Relaxed point defects in Cu2ZnSiS4 (Pc)

Each is one defect in a periodic cell, named by the atoms that it adds and removes. Nearby atoms may have rearranged, and its site needn't be the most stable one. Unless it was free, the lattice is the bulk crystal's, which may come from another functional.

One S vacancy (Cu16S31Si8Zn8, charge +2), relaxed in r2SCAN+rVV10:
63
Lattice="-6.0924 6.3426 7.3371 6.0924 6.3426 -7.3371 -6.0949 6.3426 -7.3427" pbc="T T T"
S 0.712 11.794 -11.105
S -2.182 13.859 -10.881
Cu -3.2 8.776 -9.594
S 0.728 8.468 -9.297
Zn 0.021 10.677 -9.216
S -2.29 10.693 -9.101
Cu 2.988 8.394 -9.023
Cu -3.042 15.018 -8.996
Cu 0.636 7.404 -7.38
Si -3.065 11.639 -7.359
S -5.189 17.838 -7.361
S 3.879 7.178 -7.31
Cu -6.015 7.32 -7.336
S -5.186 11.577 -7.33
S 0.932 11.593 -7.332
S -2.293 13.637 -7.317
S -2.235 10.722 -5.599
Zn 3.054 8.407 -5.499
Cu -6.145 10.613 -5.517
Cu 0.01 10.632 -5.515
Cu -6.165 16.9 -5.54
S -5.42 8.441 -5.425
S 0.718 8.478 -5.435
Zn -3.065 14.673 -5.38
S -5.386 14.756 -5.45
Zn -3.238 8.824 -5.001
Cu -3.128 5.318 -3.679
S 0.758 5.423 -3.728
Cu 3.03 5.405 -3.674
S -2.113 7.35 -3.733
Si 0.042 7.424 -3.703
Cu -3.05 11.708 -3.669
S -5.319 11.785 -3.735
S 0.752 11.776 -3.701
Si -6.081 13.777 -3.689
Si -6.129 7.442 -3.646
S -8.225 13.768 -3.625
S -2.117 13.782 -3.526
S 0.763 2.067 -1.893
Zn -0.028 4.275 -1.866
S -5.337 8.378 -1.894
Cu -3.073 8.354 -1.928
S 0.743 8.407 -1.927
Zn -5.972 10.595 -1.882
Zn -0.088 10.584 -1.91
S -8.315 10.792 -1.922
S -2.351 4.223 -1.803
S -2.38 10.547 -1.783
Si -3.026 5.249 -0.051
S -2.279 7.248 -0.068
Si -9.356 10.68 -0.124
Cu -6.119 7.319 0.017
Cu -0.012 7.319 -0.013
S -5.163 11.547 0.038
Si -3.012 11.527 0.018
S -2.295 4.266 1.706
S -8.387 10.574 1.73
Zn -3.065 8.361 1.801
Cu -6.13 10.568 1.849
S -2.32 10.577 1.796
S -5.393 8.412 1.909
Cu -3.097 5.391 3.526
Si -6.078 7.427 3.678

One S vacancy (Cu16S31Si8Zn8, charge -2), loosely relaxed in r2SCAN+rVV10:
63
Lattice="-6.0924 6.3426 7.3371 6.0924 6.3426 -7.3371 -6.0949 6.3426 -7.3427" pbc="T T T"
S -2.254 13.7 -10.854
S 0.776 8.498 -9.275
Zn 0.038 10.781 -9.311
Cu -3.04 8.408 -9.127
Cu 3.065 8.424 -9.117
S -2.306 10.586 -9.084
Cu -3.135 14.801 -9.106
Cu 0.058 7.392 -7.354
S -2.206 7.232 -7.342
S 3.919 7.267 -7.308
Cu -5.906 7.502 -7.258
S 0.967 11.509 -7.289
S -5.171 11.574 -7.253
Si -3.048 11.594 -7.325
S -2.269 13.586 -7.342
Cu -6.086 13.651 -7.304
S -5.147 17.992 -7.332
Zn -3.942 8.583 -6.258
S -2.392 10.498 -5.619
Cu -6.126 9.227 -5.477
Cu -0.126 10.557 -5.507
Zn -3.045 14.771 -5.51
Cu -6.081 17.038 -5.452
S 0.735 8.441 -5.398
Zn 3.045 8.362 -5.4
S -5.376 14.832 -5.419
S -5.368 5.718 -3.763
Cu -9.073 11.658 -3.753
S 0.804 11.784 -3.758
Cu -3.105 5.506 -3.655
S 0.715 5.456 -3.691
Si -0.072 7.463 -3.651
S -2.155 7.571 -3.748
Si -6.202 7.829 -3.7
Cu -3.068 11.684 -3.724
S -5.343 11.784 -3.746
Si -6.033 13.779 -3.663
Cu 2.982 5.281 -3.638
S -8.19 13.785 -3.644
S -2.102 13.77 -3.639
S 0.779 2.085 -1.995
S 0.704 8.431 -1.869
Zn -6.029 10.636 -1.852
Zn 0.02 10.662 -1.865
S -2.32 4.273 -1.811
Zn 0.024 4.305 -1.81
S -5.344 8.437 -1.761
Cu -3.068 8.401 -1.842
S -8.399 10.588 -1.777
S -2.313 10.612 -1.766
Si -2.969 5.174 0.022
Cu -6.082 7.248 0.038
S -2.27 7.205 -0.021
Si -9.086 11.617 -0.03
S -5.116 11.64 0.042
Si -2.975 11.618 0.003
S -2.094 4.16 1.735
Zn -3.027 8.399 1.807
S -8.403 10.642 1.766
Cu -6.131 10.625 1.827
S -2.274 10.613 1.768
S -5.365 8.455 1.86
Si -6.049 7.447 3.612

One S vacancy (Cu16S31Si8Zn8, charge +1, atomic moments summing to 0.7 μB), loosely relaxed in r2SCAN+rVV10:
63
Lattice="-6.0924 6.3426 7.3371 6.0924 6.3426 -7.3371 -6.0949 6.3426 -7.3427" pbc="T T T"
S 0.713 11.798 -11.11
S -2.177 13.846 -10.896
Cu -3.196 8.769 -9.618
S 0.729 8.476 -9.305
Zn 0.029 10.687 -9.22
Cu 2.989 8.403 -9.054
S -2.284 10.673 -9.095
Cu -3.067 14.982 -9.006
Cu 0.648 7.398 -7.392
Si -3.052 11.623 -7.35
S -5.188 17.925 -7.355
S 3.865 7.196 -7.326
Cu -6.024 7.357 -7.347
S -5.178 11.566 -7.328
S 0.942 11.588 -7.326
S -2.264 13.593 -7.327
S -2.235 10.696 -5.59
Cu -6.151 16.908 -5.574
Zn 3.057 8.408 -5.498
Cu -6.147 10.627 -5.504
Cu 0.014 10.637 -5.503
S -5.369 14.761 -5.459
S -5.425 8.453 -5.423
S 0.715 8.477 -5.446
Zn -3.026 14.722 -5.418
Zn -3.244 8.801 -4.998
Cu -3.128 5.301 -3.682
S 0.76 5.436 -3.732
Cu 3.033 5.395 -3.669
S -2.121 7.344 -3.726
Si -6.133 7.443 -3.652
Si 0.032 7.435 -3.707
Cu -3.05 11.7 -3.666
S -5.317 11.791 -3.719
S 0.748 11.78 -3.689
Si -6.075 13.784 -3.704
S -8.218 13.77 -3.649
S -2.119 13.774 -3.551
S 0.765 2.083 -1.91
Zn -0.025 4.285 -1.879
S -5.339 8.394 -1.908
Cu -3.076 8.359 -1.922
S 0.734 8.408 -1.937
Zn -6.049 10.61 -1.869
S -8.328 10.836 -1.864
S -2.347 4.231 -1.793
S -2.37 10.549 -1.778
Zn -0.067 10.609 -1.848
S -2.273 7.244 -0.067
Si -9.467 10.45 -0.087
Si -3.018 5.243 -0.035
Cu -6.096 7.319 0.004
Cu -0.004 7.316 -0.015
S -5.152 11.541 0.037
Si -3.008 11.534 0.016
S -2.299 4.274 1.73
Zn -3.063 8.372 1.796
S -8.381 10.606 1.762
Cu -6.133 10.569 1.843
S -2.312 10.584 1.795
S -5.389 8.41 1.904
Cu -3.102 5.381 3.569
Si -6.082 7.427 3.673

One S vacancy (Cu16S31Si8Zn8, charge -1, atomic moments summing to 0.7 μB), loosely relaxed in r2SCAN+rVV10:
63
Lattice="-6.0924 6.3426 7.3371 6.0924 6.3426 -7.3371 -6.0949 6.3426 -7.3427" pbc="T T T"
S -2.205 13.772 -10.913
S 0.766 8.482 -9.287
Zn 0.032 10.759 -9.315
Cu -3.036 8.426 -9.15
Cu 3.05 8.42 -9.124
S -2.315 10.602 -9.102
Cu -3.126 14.794 -9.12
Cu 0.036 7.398 -7.354
S -2.295 13.569 -7.352
S -2.238 7.243 -7.349
S 3.926 7.268 -7.316
S 0.95 11.535 -7.307
Si -3.053 11.569 -7.324
Cu -6.082 13.58 -7.308
S -5.157 17.999 -7.316
Cu -5.895 7.513 -7.195
S -5.193 11.466 -7.204
Zn -3.774 8.522 -6.064
S -2.375 10.507 -5.604
Zn 3.019 8.388 -5.458
Cu -5.989 9.397 -5.498
Cu -0.107 10.578 -5.503
Zn -3.041 14.764 -5.505
Cu -6.092 16.992 -5.471
S 0.719 8.452 -5.41
S -5.374 14.8 -5.44
S -5.352 5.688 -3.795
S -2.169 7.571 -3.754
Si -6.155 7.767 -3.777
Cu 3.008 5.341 -3.654
Cu -3.086 5.491 -3.68
S 0.731 5.472 -3.688
Si -0.074 7.471 -3.662
Cu -9.099 11.671 -3.723
Cu -3.073 11.684 -3.701
S -5.351 11.756 -3.74
S 0.791 11.78 -3.73
Si -6.043 13.764 -3.681
S -8.195 13.782 -3.65
S -2.107 13.767 -3.631
S 0.776 2.097 -1.939
S 0.706 8.404 -1.865
S -2.34 4.272 -1.815
Zn -0.002 4.318 -1.831
Cu -3.083 8.404 -1.845
S -5.359 8.452 -1.847
S -8.41 10.592 -1.765
S -2.32 10.606 -1.757
Zn 0.013 10.635 -1.845
Zn -6.048 10.659 -1.822
Si -2.989 5.194 0.005
S -2.273 7.212 -0.036
Cu -6.091 7.289 0.006
Si -9.101 11.608 -0.017
Si -2.977 11.618 0.008
S -5.121 11.649 0.056
S -2.143 4.192 1.732
Zn -3.035 8.395 1.804
S -8.396 10.636 1.765
Cu -6.122 10.621 1.84
S -2.282 10.613 1.774
S -5.374 8.444 1.881
Si -6.057 7.441 3.65

One Si vacancy (Cu16S32Si7Zn8, charge -4), relaxed in r2SCAN+rVV10:
63
Lattice="-6.0924 6.3426 7.3371 6.0924 6.3426 -7.3371 -6.0949 6.3426 -7.3427" pbc="T T T"
S 0.751 11.831 -11.093
S -2.054 13.809 -10.965
Zn 0.072 10.693 -9.375
Cu -3.14 14.73 -9.279
Cu -3.063 8.43 -9.154
S 0.739 8.4 -9.24
Cu 3.006 8.424 -9.152
S -2.322 10.595 -9.109
S -2.272 7.23 -7.365
S 3.81 7.254 -7.36
Si -3.011 11.599 -7.361
S -2.274 13.597 -7.404
Cu -0.013 7.331 -7.333
Cu -6.083 7.357 -7.301
S -5.151 11.607 -7.333
S 0.921 11.556 -7.329
S -5.169 17.908 -7.308
Zn -3.235 8.431 -5.554
S -2.293 10.636 -5.584
Zn -3.041 14.75 -5.569
S -5.411 8.433 -5.48
Cu -6.11 10.534 -5.534
Cu -0.035 10.615 -5.504
Zn 3.043 8.309 -5.355
S 0.683 8.443 -5.437
S -5.368 14.739 -5.447
Cu -6.098 16.929 -5.419
Cu -3.147 5.308 -3.663
S 0.733 5.443 -3.703
Cu 3.027 5.5 -3.654
S -2.17 7.446 -3.658
Si -0.056 7.446 -3.687
Cu -9.126 11.708 -3.678
Cu -3.086 11.726 -3.68
S -5.365 11.752 -3.697
S 0.774 11.799 -3.708
S -8.202 13.807 -3.66
Si -6.048 13.755 -3.668
S -2.109 13.812 -3.654
S 0.755 2.054 -1.91
S -5.342 8.365 -1.898
S 0.697 8.425 -1.916
S -2.313 4.247 -1.754
Zn 0.007 4.269 -1.841
Cu -3.149 8.478 -1.803
Zn -6.048 10.425 -1.813
S -8.436 10.578 -1.778
S -2.319 10.62 -1.775
Zn -0.001 10.64 -1.84
S -2.268 7.225 -0.056
Cu -6.067 7.368 -0.052
Si -3.042 5.229 0.016
Cu -0.009 7.321 -0.002
Si -9.124 11.579 -0.037
S -5.157 11.613 0.024
Si -3.022 11.608 -0.001
S -8.373 10.61 1.732
S -2.304 4.259 1.755
Zn -3.025 8.422 1.768
Cu -6.108 10.595 1.822
S -2.297 10.621 1.757
S -5.364 8.425 1.892
Si -6.055 7.463 3.657

One Si vacancy (Cu16S32Si7Zn8, charge -3, atomic moments summing to 0.8 μB), relaxed in r2SCAN+rVV10:
63
Lattice="-6.0924 6.3426 7.3371 6.0924 6.3426 -7.3371 -6.0949 6.3426 -7.3427" pbc="T T T"
S 0.77 11.823 -11.106
Cu -3.071 11.858 -10.98
S -2.019 13.805 -10.966
Zn 0.061 10.705 -9.355
Cu -3.128 14.718 -9.29
Cu -3.069 8.436 -9.156
S 0.737 8.418 -9.247
Cu 3.005 8.426 -9.15
S -2.321 10.599 -9.109
S -2.271 7.233 -7.372
S 3.808 7.255 -7.359
Si -3.01 11.594 -7.354
S -2.279 13.595 -7.4
Cu -0.005 7.328 -7.341
Cu -6.077 7.363 -7.296
S -5.156 11.602 -7.323
S 0.92 11.557 -7.327
Cu -6.098 13.667 -7.337
S -5.172 17.913 -7.323
Zn -3.223 8.426 -5.56
S -2.295 10.625 -5.582
Zn -3.038 14.75 -5.563
S -5.41 8.425 -5.47
Cu -6.106 10.527 -5.534
Cu -0.037 10.609 -5.504
S 0.691 8.44 -5.443
S -5.372 14.756 -5.435
Cu -6.104 16.935 -5.433
Zn 3.046 8.304 -5.349
Cu -3.131 5.336 -3.673
S 0.734 5.442 -3.704
Si -0.036 7.447 -3.69
S -2.155 7.456 -3.664
Cu -9.13 11.704 -3.677
Cu -3.084 11.724 -3.681
S -5.363 11.753 -3.699
S 0.77 11.796 -3.709
S -8.211 13.806 -3.657
Si -6.061 13.757 -3.662
S -2.116 13.81 -3.651
S 0.749 2.059 -1.909
S -5.333 8.343 -1.892
S 0.706 8.417 -1.912
Zn -0.008 10.626 -1.853
S -2.321 4.252 -1.758
Zn 0.004 4.274 -1.842
Cu -3.143 8.463 -1.815
Zn -6.06 10.42 -1.83
S -8.438 10.569 -1.777
S -2.33 10.611 -1.776
Si -3.04 5.23 0.017
S -2.272 7.231 -0.047
Cu -6.069 7.366 -0.042
Si -9.123 11.584 -0.038
S -5.167 11.597 0.005
Si -3.028 11.611 -0.006
S -8.382 10.616 1.739
S -2.305 4.252 1.756
Zn -3.031 8.429 1.781
Cu -6.113 10.603 1.821
S -2.304 10.636 1.763
S -5.372 8.43 1.893
Si -6.062 7.458 3.659

One interstitial S atom (Cu16S33Si8Zn8, charge -2), loosely relaxed in r2SCAN+rVV10:
65
Lattice="-6.0924 6.3426 7.3371 6.0924 6.3426 -7.3371 -6.0949 6.3426 -7.3427" pbc="T T T"
Cu -3.005 11.816 -11.012
S -2.003 13.868 -10.997
Cu 2.959 8.554 -9.242
S 0.7 8.715 -9.197
Zn 0.005 10.912 -9.167
Cu -3.041 14.78 -9.201
Cu -3.056 8.509 -9.145
S -2.334 10.687 -9.092
S 3.735 7.248 -7.512
S -5.082 17.687 -7.477
S -2.248 7.245 -7.413
Cu 0.023 7.37 -7.413
Si -3.046 11.609 -7.298
S -2.352 13.614 -7.31
Cu -6.054 13.709 -7.276
S 1.011 11.436 -7.164
S -5.183 11.594 -7.238
S -5.491 7.844 -5.969
Cu -6.069 10.084 -5.828
Zn -3.273 8.388 -5.59
S -2.298 10.589 -5.582
Zn 3.129 8.384 -5.537
Zn -3.099 14.834 -5.487
S -5.408 15.009 -5.47
Cu -6.127 17.173 -5.51
S 0.767 8.375 -5.443
Cu -0.054 10.509 -5.383
S -5.01 9.602 -3.859
Cu -3.028 5.437 -3.687
S 0.795 5.407 -3.705
S -5.283 5.55 -3.716
Si 0.018 7.398 -3.695
S -2.111 7.521 -3.663
Si -5.891 7.662 -3.707
Cu -9.009 11.768 -3.695
Cu -3.089 11.779 -3.685
S -2.092 13.835 -3.653
S -8.221 13.939 -3.654
S -5.31 12.246 -3.567
Si -6.065 14.103 -3.648
Zn -0.042 10.554 -2.008
S 0.776 2.084 -1.943
S 0.773 8.363 -1.94
Zn -5.93 10.31 -1.853
S -2.288 4.323 -1.775
Zn 0.033 4.299 -1.801
S -2.362 10.535 -1.81
S -8.3 10.582 -1.834
Cu -3.181 8.332 -1.737
S -5.437 8.005 -1.493
Cu -0.138 0.598 -0.485
Si -9.053 11.575 -0.104
S -5.191 11.586 -0.05
Si -3.059 11.593 -0.084
Si -2.964 5.24 0.048
S -2.223 7.241 0.021
Cu -6.22 7.063 0.333
S -8.361 10.667 1.726
S -2.297 10.709 1.716
S -2.173 4.247 1.765
Zn -3.037 8.491 1.794
Cu -6.099 10.631 1.798
S -5.364 8.462 1.896
S -5.24 5.482 3.605
Si -6.046 7.477 3.644

One interstitial S atom (Cu16S33Si8Zn8, charge -1, atomic moments summing to 0.8 μB), loosely relaxed in r2SCAN+rVV10:
65
Lattice="-6.0924 6.3426 7.3371 6.0924 6.3426 -7.3371 -6.0949 6.3426 -7.3427" pbc="T T T"
Cu -2.964 11.826 -11.016
S -2.007 13.908 -11.008
Cu 2.967 8.512 -9.255
S 0.707 8.558 -9.282
Zn 0.024 10.789 -9.262
Cu -3.06 8.495 -9.162
Cu -3.024 14.789 -9.188
S -2.313 10.663 -9.125
S 3.719 7.273 -7.475
S -2.256 7.264 -7.403
Cu 0.02 7.357 -7.389
S -5.118 17.833 -7.404
S 0.999 11.4 -7.266
S -5.182 11.576 -7.296
Si -3.045 11.605 -7.347
S -2.366 13.608 -7.319
S -5.578 8.163 -5.906
Zn -3.238 8.407 -5.594
S -2.29 10.61 -5.625
S 0.779 8.413 -5.462
Zn 3.119 8.446 -5.541
Zn -3.1 14.827 -5.495
S -5.42 14.917 -5.495
Cu -6.12 17.095 -5.495
Cu -5.933 10.413 -5.423
Cu -0.052 10.561 -5.441
Cu -3 5.435 -3.7
S 0.846 5.414 -3.728
S -5.257 5.569 -3.75
Si 0.082 7.403 -3.711
S -2.025 7.481 -3.684
Si -5.903 7.647 -3.686
Cu -3.103 11.743 -3.699
Cu -9.096 11.759 -3.702
S 0.801 11.803 -3.724
S -5.405 12.009 -3.698
S -2.117 13.806 -3.666
S -8.26 13.898 -3.686
Si -6.119 13.961 -3.718
S -4.538 9.322 -3.604
S 0.77 2.084 -1.955
Zn 0.028 4.294 -1.862
S 0.805 8.375 -1.936
Zn 0.022 10.562 -1.926
S -2.292 4.289 -1.796
Cu -3.33 8.41 -1.811
Zn -5.983 10.354 -1.828
S -8.354 10.611 -1.831
S -2.293 10.593 -1.769
S -5.597 8.035 -1.419
Cu -0.141 0.757 -0.365
S -2.276 7.273 -0.067
Si -9.072 11.6 -0.081
Si -3.04 11.61 -0.05
Si -2.975 5.246 -0.001
Cu 0.004 7.339 -0.01
S -5.176 11.589 -0.041
Cu -6.252 6.987 0.405
S -8.362 10.655 1.718
S -2.29 10.694 1.734
S -2.198 4.312 1.755
Zn -3.053 8.485 1.76
Cu -6.1 10.626 1.799
S -5.38 8.446 1.906
Si -6.066 7.459 3.649

One interstitial Zn atom (Cu16S32Si8Zn9, charge +1, atomic moments summing to 0.7 μB), relaxed in r2SCAN+rVV10:
65
Lattice="-6.0924 6.3426 7.3371 6.0924 6.3426 -7.3371 -6.0949 6.3426 -7.3427" pbc="T T T"
S 0.779 11.797 -11.064
Cu -2.988 11.693 -10.997
S -2.123 13.793 -10.99
S 0.761 8.425 -9.273
Cu -3.106 8.483 -9.236
Cu 3.018 8.461 -9.157
Zn 0.024 10.63 -9.212
Cu -3.103 14.755 -9.18
S -2.294 10.584 -9.101
S -2.358 7.225 -7.405
S 3.814 7.256 -7.379
Cu 0.048 7.389 -7.374
Si -3.021 11.58 -7.358
S -2.275 13.577 -7.4
S -5.155 11.571 -7.302
S 0.944 11.575 -7.333
S -5.231 17.892 -7.341
S -2.274 10.646 -5.578
Zn -1.161 6.262 -5.525
Zn -3.109 8.5 -5.486
Zn 3.109 8.45 -5.533
Cu -6.116 10.61 -5.49
Cu -0.015 10.638 -5.51
Zn -3.109 14.574 -5.52
Cu -6.134 16.93 -5.489
S -5.404 8.44 -5.445
S 0.794 8.516 -5.438
S -5.401 14.767 -5.45
Cu -3.034 5.434 -3.696
Si -6.082 7.445 -3.674
Si 0.026 7.423 -3.725
Cu -3.053 11.726 -3.672
S -5.32 11.784 -3.703
S 0.768 11.773 -3.701
Si -6.081 13.774 -3.682
S 0.851 5.404 -3.633
S -8.216 13.779 -3.637
S -2.115 13.802 -3.617
S -2.175 7.57 -3.536
S 0.748 2.051 -1.893
S -5.391 8.415 -1.892
S 0.74 8.384 -1.928
Zn -6.104 10.621 -1.87
Zn -0.032 10.569 -1.897
S -2.32 4.274 -1.797
Zn 0.004 4.25 -1.819
S -8.44 10.571 -1.824
S -2.35 10.606 -1.773
Cu -3.162 8.486 -1.716
Si -9.213 11.521 -0.098
Cu -0.013 0.97 0.007
Si -3.013 5.259 -0.022
Cu -6.106 7.291 -0.001
S -2.264 7.254 -0.035
Cu 0.002 7.309 -0.014
S -5.156 11.572 0.021
Si -3.005 11.597 -0.001
S -2.27 4.308 1.743
S -8.452 10.523 1.693
Zn -3.036 8.392 1.816
S -2.297 10.605 1.759
S -5.363 8.369 1.896
Cu -6.026 10.502 1.892
Cu -3.062 5.364 3.642
Si -6.07 7.419 3.679

One interstitial Si atom (Cu16S32Si9Zn8, charge +4), loosely relaxed in r2SCAN+rVV10:
65
Lattice="-6.0924 6.3426 7.3371 6.0924 6.3426 -7.3371 -6.0949 6.3426 -7.3427" pbc="T T T"
S 0.782 11.787 -11.055
S -2.134 13.77 -10.971
S 0.739 8.383 -9.259
Zn 0.007 10.577 -9.265
Cu -3.103 14.847 -9.259
S -2.327 10.58 -9.174
Cu -3.056 8.431 -9.148
Cu 2.98 8.419 -9.091
Si -3.145 11.52 -7.489
S -2.246 7.248 -7.388
S 3.842 7.225 -7.402
S 0.958 11.517 -7.365
Cu 0.029 7.337 -7.314
S -5.231 11.565 -7.319
S -2.343 13.581 -7.32
S -5.156 17.927 -7.309
Cu -6.097 7.308 -7.237
S -2.345 10.668 -5.618
Zn -3.17 7.93 -5.454
Zn 3.066 8.379 -5.542
Cu -6.136 10.584 -5.491
Si -1.23 12.59 -5.523
Zn -3.239 15.011 -5.479
Cu -6.142 16.975 -5.498
S -5.375 8.447 -5.375
S 0.723 8.452 -5.428
Cu 0.068 10.62 -5.444
S -5.472 14.783 -5.446
S -2.045 13.754 -3.751
Cu -3.046 5.446 -3.672
S 0.779 5.442 -3.732
Cu 3.032 5.365 -3.697
Si 0.038 7.437 -3.657
S -5.35 11.768 -3.72
Si -6.107 13.758 -3.671
Si -6.094 7.42 -3.629
S 0.789 11.807 -3.622
S -8.245 13.772 -3.631
S -2.092 7.509 -3.545
Cu -3.13 11.73 -3.513
Zn -0.031 4.319 -1.901
S 0.771 8.378 -1.873
Zn -6.083 10.613 -1.85
S 0.777 2.118 -1.773
S -2.342 4.219 -1.828
S -5.375 8.386 -1.832
Cu -3.136 8.426 -1.756
Zn -0.021 10.548 -1.763
S -8.406 10.595 -1.79
S -2.329 10.563 -1.751
S -2.271 7.211 -0.051
Si -2.974 5.208 -0.026
Cu -0.018 7.319 0.006
Si -9.113 11.598 -0.049
S -5.167 11.589 0.019
Si -3.031 11.572 0.005
Cu -6.077 7.293 0.084
S -2.291 4.241 1.75
Zn -2.959 8.398 1.793
Cu -6.099 10.608 1.827
S -2.296 10.612 1.766
S -8.357 10.698 1.756
S -5.333 8.48 1.963
Cu -3.03 5.326 3.641
Si -5.914 7.532 3.803

One interstitial Si atom (Cu16S32Si9Zn8, charge +3, atomic moments summing to 0.8 μB), loosely relaxed in r2SCAN+rVV10:
65
Lattice="-6.0924 6.3426 7.3371 6.0924 6.3426 -7.3371 -6.0949 6.3426 -7.3427" pbc="T T T"
S 0.778 11.784 -11.045
S -2.13 13.77 -10.958
Cu -3.069 8.419 -9.159
S 0.73 8.393 -9.24
S -2.339 10.574 -9.178
Zn -0.003 10.589 -9.247
Cu -3.105 14.835 -9.237
Cu 2.974 8.438 -9.087
Si -3.15 11.507 -7.48
S -2.261 7.247 -7.385
S 3.831 7.235 -7.378
Cu -6.1 7.302 -7.275
Cu 0.007 7.311 -7.324
S 0.944 11.534 -7.343
S -5.238 11.561 -7.314
S -2.357 13.557 -7.331
S -5.158 17.919 -7.299
S -2.357 10.563 -5.65
Zn -3.134 8.094 -5.473
Zn 3.059 8.375 -5.519
Cu -6.139 10.584 -5.472
Si -1.181 12.556 -5.506
Zn -3.182 14.949 -5.465
Cu -6.135 16.965 -5.489
S -5.39 8.437 -5.399
S 0.725 8.4 -5.426
Cu 0.084 10.553 -5.439
S -5.441 14.785 -5.438
Cu -3.05 5.416 -3.667
S 0.77 5.432 -3.704
Cu 3.027 5.362 -3.71
Cu -9.121 11.674 -3.679
S -5.31 11.782 -3.718
Cu -3.024 11.759 -3.707
Si -6.091 13.767 -3.668
Si -6.087 7.423 -3.641
Si 0.028 7.423 -3.645
S -2.105 7.482 -3.564
S 0.796 11.788 -3.608
S -8.228 13.771 -3.634
S -2.106 13.857 -3.616
Zn -0.039 4.287 -1.882
S -5.358 8.404 -1.867
S 0.76 8.382 -1.87
Zn -6.079 10.62 -1.86
S 0.768 2.094 -1.81
S -2.351 4.24 -1.793
Cu -3.108 8.452 -1.777
S -8.404 10.591 -1.771
S -2.337 10.602 -1.797
Zn -0.026 10.557 -1.766
Si -2.985 5.23 -0.002
S -2.285 7.234 -0.036
Cu -6.062 7.327 0.041
Cu -0.025 7.319 0.019
Si -9.117 11.595 -0.028
S -5.165 11.577 0.017
Si -3.03 11.583 -0.017
S -2.29 10.624 1.744
S -2.299 4.245 1.764
Zn -2.976 8.42 1.813
Cu -6.104 10.625 1.835
S -8.361 10.68 1.763
S -5.335 8.492 1.956
Si -5.979 7.507 3.763

S in place of one Cu atom (Cu15S33Si8Zn8, charge +1), relaxed in r2SCAN+rVV10:
64
Lattice="-6.0924 6.3426 7.3371 6.0924 6.3426 -7.3371 -6.0949 6.3426 -7.3427" pbc="T T T"
Cu -3.054 11.686 -11.001
S 0.773 11.771 -11.043
S -2.106 13.755 -10.984
S 0.734 8.412 -9.251
Cu 2.991 8.493 -9.254
Cu -3.058 8.372 -9.154
Zn -0.007 10.621 -9.202
Cu -3.077 14.74 -9.18
S -2.33 10.567 -9.114
S -2.255 7.183 -7.387
Si -3.029 11.561 -7.351
S -2.28 13.557 -7.385
Cu 0.006 7.32 -7.338
S 3.461 7.322 -7.346
S -5.168 11.532 -7.315
S 0.945 11.535 -7.313
Cu -6.072 13.629 -7.348
S -5.084 17.833 -7.301
Zn -3.011 8.354 -5.559
S -2.306 10.588 -5.589
Cu -0.058 10.61 -5.496
Zn -3.043 14.736 -5.541
S -5.367 14.757 -5.45
Cu -6.094 16.918 -5.502
S 0.677 8.446 -5.436
Cu -6.084 10.61 -5.444
S -5.331 8.495 -5.288
Zn 2.959 8.581 -5.313
Cu -3.053 5.366 -3.698
S 0.782 5.457 -3.738
Si 0.009 7.443 -3.665
Cu -9.135 11.715 -3.656
Cu -3.032 11.699 -3.691
S -5.292 11.792 -3.684
S 0.787 11.775 -3.726
S -8.198 13.791 -3.662
Si -6.06 13.777 -3.69
S -2.094 13.775 -3.657
Si -6.054 7.422 -3.611
S -2.128 7.449 -3.634
S 0.844 2.163 -2.131
Zn -0.002 4.331 -1.893
S -5.316 8.397 -1.855
S 0.757 8.402 -1.908
Zn -6.087 10.597 -1.872
S -2.318 4.277 -1.796
Cu -3.053 8.439 -1.809
S -8.39 10.552 -1.802
S -2.285 10.608 -1.791
Zn 0.067 10.631 -1.834
S -0.671 1.429 -0.117
Si -3.014 5.25 -0.017
S -2.247 7.24 -0.049
Cu -6.096 7.265 -0.013
Si -9.097 11.496 -0.013
Si -3.053 11.466 -0.017
S -5.172 11.559 0.021
S -2.255 4.325 1.768
S -5.349 8.423 1.813
Zn -3.02 8.398 1.789
S -8.346 10.583 1.775
Cu -6.1 10.575 1.837
S -2.262 10.621 1.762
Si -6.051 7.421 3.559

S in place of one Zn atom (Cu16S33Si8Zn7, charge +1, atomic moments summing to 0.8 μB), loosely relaxed in r2SCAN+rVV10:
64
Lattice="-6.0924 6.3426 7.3371 6.0924 6.3426 -7.3371 -6.0949 6.3426 -7.3427" pbc="T T T"
S 0.741 11.835 -11.085
Cu -3.039 11.656 -11
S -2.189 13.764 -10.993
S 0.746 8.47 -9.249
Zn -0.021 10.681 -9.224
Cu -3.117 14.792 -9.207
Cu -3.034 8.411 -9.066
Cu 3 8.436 -9.148
S -2.334 10.599 -9.065
S -2.155 7.116 -7.391
S 3.796 7.213 -7.394
Cu 0.088 7.314 -7.359
S -2.285 13.666 -7.429
S -5.156 11.596 -7.311
S 0.913 11.608 -7.331
Si -3.006 11.656 -7.312
S -5.173 17.926 -7.323
Zn 3.065 8.417 -5.551
S -2.857 7.902 -5.504
S -5.611 8.545 -5.49
S 0.713 8.474 -5.455
Cu -6.181 10.696 -5.473
Cu -0.063 10.653 -5.505
S -2.273 10.827 -5.536
Zn -3.059 14.714 -5.531
Cu -6.127 16.945 -5.506
S -5.387 14.788 -5.443
S 0.794 5.416 -3.717
Si 0.139 7.432 -3.686
Si -6.144 7.492 -3.745
S -5.338 11.833 -3.685
Cu -3.068 11.79 -3.666
S 0.769 11.793 -3.704
Si -6.081 13.825 -3.664
Cu -3.101 5.246 -3.632
S -2.061 7.282 -3.644
S -8.223 13.828 -3.609
S -2.105 13.85 -3.621
S -5.358 8.416 -1.963
S 0.778 2.061 -1.893
Cu -3.083 8.399 -1.92
S 0.72 8.419 -1.893
Zn -6.088 10.614 -1.867
Zn -0.021 10.636 -1.873
Zn 0.03 4.272 -1.835
S -8.422 10.59 -1.811
S -2.342 10.583 -1.802
S -2.306 4.233 -1.738
S -2.288 7.265 -0.082
Cu -0.02 0.987 0.023
Si -3.047 5.267 -0.02
Cu -0.019 7.306 0.023
Cu -6.109 7.356 -0.037
Si -9.143 11.463 -0.021
S -5.168 11.544 0.029
Si -3.029 11.555 -0.015
S -2.292 10.596 1.75
S -2.344 4.316 1.767
Zn -3.049 8.399 1.807
S -8.392 10.582 1.764
Cu -6.131 10.578 1.845
S -5.372 8.427 1.891
Cu -3.068 5.406 3.662
Si -6.059 7.455 3.667
